Relaxed structures from a DFT study of Mg on Ga's site next to interstitial H in Ga2O3 (C2/m)

They can include metastable forms and reference structures, such as a clean host or a free molecule. Learned potentials proposed many of the starting structures, and made any amorphous part.

A periodic cell (Ga67HMgO102, charge +1, net moment 1 μB), relaxed in HSEsol:
171
Lattice="-3.3306 -4.5281 -11.1936 -1.3762 -12.0749 5.5968 -10.7897 6.0374 -5.5968" pbc="T T T"
Ga -13.423 1.5 -15.139
O -12.952 -4.536 -13.381
O -12.946 -1.512 -13.383
O -12.949 1.513 -13.383
Ga -10.108 -3.022 -12.836
Ga -10.091 0.003 -12.85
O -9.126 -4.539 -12.547
O -9.119 -1.514 -12.543
Ga -13.317 -6.039 -12.233
Ga -13.293 -3.021 -12.238
Ga -13.271 0.001 -12.233
O -11.413 0.006 -11.551
O -11.444 -6.049 -11.547
O -5.358 -4.544 -11.52
O -11.44 -3.019 -11.548
O -7.397 -6.052 -10.861
O -13.503 -7.561 -10.842
O -13.489 -4.535 -10.844
O -7.399 -3.047 -10.815
O -13.466 -1.506 -10.842
Ga -11.627 -10.58 -10.169
Ga -11.66 -7.557 -10.159
Ga -5.503 -6.064 -10.168
Ga -11.643 -4.519 -10.158
Ga -11.606 -1.508 -10.15
Ga -11.593 1.513 -10.152
Ga -5.541 -3.046 -10.133
O -9.747 -7.565 -9.828
O -3.626 -6.047 -9.814
O -9.749 -4.503 -9.85
O -9.714 -1.512 -9.82
O -9.7 1.507 -9.844
Ga -8.769 -9.079 -9.717
Ga -8.82 -6.03 -9.71
Ga -8.734 -3.016 -9.524
Ga -8.739 -0.004 -9.521
O -11.947 -12.082 -9.008
O -11.969 -9.075 -9.021
O -5.893 -7.555 -8.977
O -11.968 -6.035 -9.022
O -11.967 -3.014 -9.003
O -5.871 -1.536 -8.988
O -11.943 0.004 -9.004
O -11.929 3.026 -9.007
O -5.918 -4.597 -8.942
H -7.255 -5.592 -8.171
O -8.3 -9.107 -7.879
O -8.156 -5.908 -7.942
O -8.271 -12.087 -7.757
O -8.279 -3.008 -7.762
O -8.253 0.008 -7.773
Ga -11.492 -9.039 -7.262
Ga -11.504 -6.053 -7.26
Ga -5.42 -13.589 -7.238
Ga -5.387 -10.574 -7.245
Ga -5.348 -7.552 -7.219
Ga -5.325 -4.509 -7.198
Ga -11.495 -3.022 -7.245
Ga -5.401 -1.5 -7.23
Ga -11.488 -0.003 -7.241
Ga -11.474 3.016 -7.246
O -10.491 -7.545 -7.052
O -4.42 -12.085 -6.965
O -10.472 -10.545 -6.994
O -4.391 -9.074 -6.968
O -4.374 -6.035 -6.952
O -10.499 -4.541 -6.991
O -4.384 -2.992 -6.951
O -10.499 1.504 -6.952
O -10.502 4.529 -6.952
O -10.507 -1.513 -6.949
Ga -8.603 -13.614 -6.625
Ga -2.488 -3.01 -6.634
Ga -8.609 -1.485 -6.623
Ga -8.601 1.519 -6.628
Ga -8.624 -10.649 -6.521
Mg -8.607 -7.51 -6.535
Ga -8.651 -4.445 -6.539
O -6.735 -10.56 -5.977
O -12.795 -9.053 -5.951
O -6.681 -7.543 -5.95
O -6.721 -4.519 -5.976
O -6.725 1.511 -5.95
O -6.74 -13.597 -5.935
O -12.808 -6.033 -5.95
O -6.729 -1.51 -5.944
O -8.771 -12.11 -5.206
O -8.757 -9.13 -5.239
O -8.76 -5.94 -5.248
O -2.667 -4.522 -5.246
O -8.778 -2.984 -5.216
O -2.667 -1.505 -5.245
O -8.768 0.007 -5.236
O -8.765 3.017 -5.243
Ga -6.888 -9.051 -4.572
Ga -12.957 -7.539 -4.558
Ga -6.881 -6.035 -4.577
Ga -6.879 -3.006 -4.553
Ga -6.889 0.006 -4.556
Ga -6.888 3.015 -4.561
Ga -6.89 -12.099 -4.532
O -11.048 -7.539 -4.269
O -5.028 -15.119 -4.208
O -5.003 -12.087 -4.238
O -4.994 -9.06 -4.237
O -4.988 -6.035 -4.234
O -11.088 -4.511 -4.242
O -4.985 -3.019 -4.237
O -11.104 -1.489 -4.22
O -4.994 -0.004 -4.231
O -11.085 1.514 -4.222
Ga -10.084 -9.061 -3.955
Ga -4.008 -7.551 -3.957
Ga -10.089 -6.014 -3.958
Ga -3.997 -4.53 -3.96
Ga -3.998 -1.508 -3.963
Ga -4.035 -13.603 -3.943
Ga -4.021 -10.574 -3.944
Ga -10.122 -2.998 -3.932
Ga -10.093 0.006 -3.945
Ga -10.081 3.016 -3.946
O -7.219 -10.573 -3.415
O -7.255 -7.539 -3.422
O -7.223 -4.519 -3.425
O -7.239 -1.506 -3.412
O -7.234 1.509 -3.405
O -3.534 -13.581 -2.194
O -3.552 -10.568 -2.186
O -9.639 -9.056 -2.191
O -3.549 -7.552 -2.192
O -9.64 -6.032 -2.195
O -3.532 -4.531 -2.201
O -9.636 -3.019 -2.183
O -3.533 -1.51 -2.2
O -3.544 1.494 -2.181
Ga -6.782 -7.538 -1.659
Ga -6.79 -4.524 -1.664
Ga -6.794 -1.512 -1.656
Ga -6.773 -10.559 -1.649
O -5.788 -12.071 -1.361
O -5.795 -9.046 -1.364
O -5.794 -6.027 -1.361
O -11.89 -4.529 -1.353
O -5.795 -3.018 -1.348
Ga -3.89 -6.047 -1.064
Ga -3.883 -3.021 -1.08
Ga -3.892 -12.076 -1.037
Ga -3.901 -9.059 -1.038
Ga -9.98 -7.547 -1.05
Ga -9.992 -4.532 -1.044
Ga -3.897 -0.012 -1.047
O -2.028 -9.053 -0.352
O -8.111 -7.547 -0.363
O -8.112 -4.532 -0.362
O -2.028 -6.033 -0.348
O -2.019 -3.02 -0.349
O -10.158 -6.044 0.346
O -4.05 -4.519 0.318
O -4.061 -10.565 0.358
O -4.068 -7.538 0.36
Ga -2.194 -10.56 1.042
Ga -2.205 -7.541 1.04
Ga -2.179 -4.527 1.037
O -6.37 -9.061 1.373
O -6.394 -6.065 1.354
Ga -5.386 -10.571 1.65
Ga -5.381 -7.56 1.669
O -2.524 -12.073 2.192
O -2.55 -9.048 2.193
O -2.582 -6.013 2.199
Ga -2.077 -12.078 3.958

A periodic cell (Ga67HMgO102), relaxed in HSEsol:
171
Lattice="-3.3306 -4.5281 -11.1936 -1.3762 -12.0749 5.5968 -10.7897 6.0374 -5.5968" pbc="T T T"
Ga -13.407 1.506 -15.139
O -12.958 -4.536 -13.384
O -12.953 -1.514 -13.383
O -12.954 1.512 -13.377
Ga -10.113 -3.022 -12.839
Ga -10.098 0.004 -12.845
O -9.13 -4.537 -12.551
O -9.126 -1.516 -12.548
Ga -13.321 -6.041 -12.231
Ga -13.309 -3.022 -12.238
Ga -13.283 -0.004 -12.229
O -11.444 -6.046 -11.552
O -11.447 -3.02 -11.552
O -5.352 -4.538 -11.522
O -11.427 -0.003 -11.548
O -7.396 -6.041 -10.859
O -13.493 -7.559 -10.84
O -13.494 -4.533 -10.843
O -7.399 -3.045 -10.815
O -13.475 -1.511 -10.84
Ga -11.6 -10.573 -10.163
Ga -11.636 -7.563 -10.154
Ga -5.49 -6.056 -10.171
Ga -11.645 -4.52 -10.162
Ga -11.608 -1.506 -10.154
Ga -11.592 1.514 -10.155
Ga -5.536 -3.035 -10.14
O -9.751 -4.505 -9.857
O -9.732 -7.582 -9.831
O -3.611 -6.036 -9.822
O -9.713 -1.509 -9.825
O -9.708 1.506 -9.824
Ga -8.828 -6.042 -9.715
Ga -8.707 -9.084 -9.531
Ga -8.736 -3.017 -9.529
Ga -8.719 0 -9.549
O -11.95 -12.081 -9.007
O -11.969 -9.074 -9.015
O -5.853 -7.533 -8.99
O -11.969 -6.032 -9.025
O -11.965 -3.012 -9.006
O -5.868 -1.525 -8.997
O -11.954 0.004 -9.007
O -11.939 3.025 -9.006
O -5.909 -4.587 -8.944
H -7.25 -5.557 -8.203
O -8.141 -5.892 -7.956
O -8.257 -12.093 -7.78
O -8.196 -9.121 -7.818
O -8.282 -3.012 -7.767
O -8.256 0.006 -7.786
Ga -11.465 -9.038 -7.257
Ga -11.513 -6.046 -7.258
Ga -5.412 -13.589 -7.239
Ga -5.411 -10.572 -7.247
Ga -5.375 -7.557 -7.22
Ga -5.319 -4.509 -7.198
Ga -11.491 -3.019 -7.25
Ga -5.4 -1.498 -7.24
Ga -11.492 0 -7.247
Ga -11.478 3.016 -7.247
O -4.421 -12.083 -6.963
O -10.497 -10.562 -6.965
O -4.404 -9.074 -6.969
O -10.513 -7.522 -7.025
O -4.381 -6.041 -6.953
O -10.5 -4.537 -6.995
O -4.381 -2.988 -6.954
O -10.505 -1.509 -6.959
O -10.502 1.505 -6.956
O -10.501 4.527 -6.951
Ga -8.606 -13.584 -6.624
Ga -8.591 -10.551 -6.646
Mg -8.589 -7.582 -6.607
Ga -2.483 -3.009 -6.631
Ga -8.607 -1.487 -6.633
Ga -8.603 1.514 -6.636
Ga -8.647 -4.463 -6.546
O -12.795 -9.053 -5.951
O -6.716 -4.512 -5.976
O -6.728 -1.509 -5.952
O -6.734 -13.606 -5.941
O -6.715 -10.589 -5.943
O -6.668 -7.523 -5.921
O -12.817 -6.025 -5.944
O -6.727 1.507 -5.95
O -8.755 -5.955 -5.266
O -8.767 -12.099 -5.238
O -8.748 -9.125 -5.213
O -2.672 -4.52 -5.242
O -8.772 -2.993 -5.223
O -2.669 -1.503 -5.24
O -8.769 0.004 -5.243
O -8.766 3.015 -5.242
Ga -6.9 -12.078 -4.557
Ga -6.901 -9.051 -4.567
Ga -12.956 -7.543 -4.558
Ga -6.884 -6.044 -4.58
Ga -6.877 -3.014 -4.556
Ga -6.89 0.005 -4.562
Ga -6.894 3.017 -4.56
O -5.018 -15.115 -4.207
O -5.004 -12.089 -4.228
O -5 -9.057 -4.225
O -11.056 -7.546 -4.249
O -4.985 -6.027 -4.227
O -11.079 -4.524 -4.246
O -4.982 -3.016 -4.238
O -11.084 -1.505 -4.238
O -4.994 -0.002 -4.227
O -11.083 1.513 -4.234
Ga -10.078 -9.067 -3.956
Ga -10.075 -6.03 -3.973
Ga -3.997 -1.506 -3.953
Ga -4.026 -13.598 -3.943
Ga -4.03 -10.572 -3.944
Ga -4.015 -7.547 -3.949
Ga -3.995 -4.526 -3.946
Ga -10.11 -3.013 -3.936
Ga -10.099 0.003 -3.949
Ga -10.088 3.015 -3.948
O -7.222 -10.574 -3.401
O -7.257 -7.537 -3.41
O -7.219 -4.522 -3.419
O -7.241 -1.507 -3.42
O -7.239 1.506 -3.408
O -3.534 -13.577 -2.189
O -3.554 -10.565 -2.184
O -9.64 -9.058 -2.186
O -3.55 -7.545 -2.186
O -9.64 -6.036 -2.201
O -3.538 -4.525 -2.185
O -9.635 -3.021 -2.184
O -3.538 -1.509 -2.19
O -3.551 1.503 -2.176
Ga -6.779 -7.54 -1.654
Ga -6.777 -4.525 -1.652
Ga -6.797 -1.51 -1.662
Ga -6.772 -10.559 -1.644
O -5.788 -12.071 -1.352
O -5.793 -9.047 -1.356
O -5.789 -6.032 -1.367
O -11.882 -4.53 -1.352
O -5.795 -3.009 -1.359
Ga -3.895 -12.072 -1.031
Ga -3.898 -9.053 -1.037
Ga -9.976 -7.547 -1.049
Ga -3.896 -6.037 -1.036
Ga -9.982 -4.536 -1.045
Ga -3.892 -3.023 -1.049
Ga -3.899 -0.004 -1.044
O -2.023 -9.057 -0.356
O -8.109 -7.549 -0.361
O -2.026 -6.035 -0.355
O -8.113 -4.531 -0.366
O -2.018 -3.014 -0.351
O -10.145 -6.042 0.345
O -4.063 -10.561 0.363
O -4.061 -7.547 0.359
O -4.06 -4.519 0.35
Ga -2.189 -10.566 1.041
Ga -2.19 -7.548 1.036
Ga -2.194 -4.529 1.049
O -6.38 -6.051 1.342
O -6.377 -9.061 1.368
Ga -5.389 -10.565 1.656
Ga -5.39 -7.551 1.655
O -2.526 -12.076 2.195
O -2.531 -9.058 2.19
O -2.522 -6.043 2.182
Ga -2.071 -12.077 3.958
